Relaxed crystal structures

MnTaO4 (P21/c), relaxed in r2SCAN+U:
{"group": "P2_1/c", "cell": {"a": 5.662, "b": 4.775, "c": 5.562, "beta": 115.48}, "sites": [["Mn", "2a", 0, 0, 0], ["Ta", "2d", 0.5, 0, 0.5], ["O", "4e", 0.8447, 0.3196, 0.1612], ["O", "4e", 0.6412, 0.6982, 0.3458]]}

MnNb2O7 (C2/c), relaxed in r2SCAN+U:
{"group": "C2/c", "cell": {"a": 17.013, "b": 4.762, "c": 5.456, "beta": 90.63}, "sites": [["Mn", "4c", 0.25, 0.25, 0], ["Nb", "8f", 0.1012, 0.7559, 0.1629], ["O", "8f", 0.212, 0.5697, 0.2027], ["O", "8f", 0.1509, 0.9212, 0.5013], ["O", "8f", 0.0757, 0.5663, 0.8887], ["O", "4e", 0, 0.9029, 0.25]]}

MnNbO4 (C2/m), relaxed in r2SCAN+U:
{"group": "C2/m", "cell": {"a": 12.058, "b": 3.858, "c": 6.929, "beta": 106.65}, "sites": [["Mn", "4i", 0.2007, 0, 0.3075], ["Nb", "4i", 0.105, 0, 0.732], ["O", "4i", 0.1314, 0, -0.0044], ["O", "4i", 0.266, 0, 0.6647], ["O", "4i", 0.0584, 0, 0.371], ["O", "4i", 0.3601, 0, 0.2983]]}
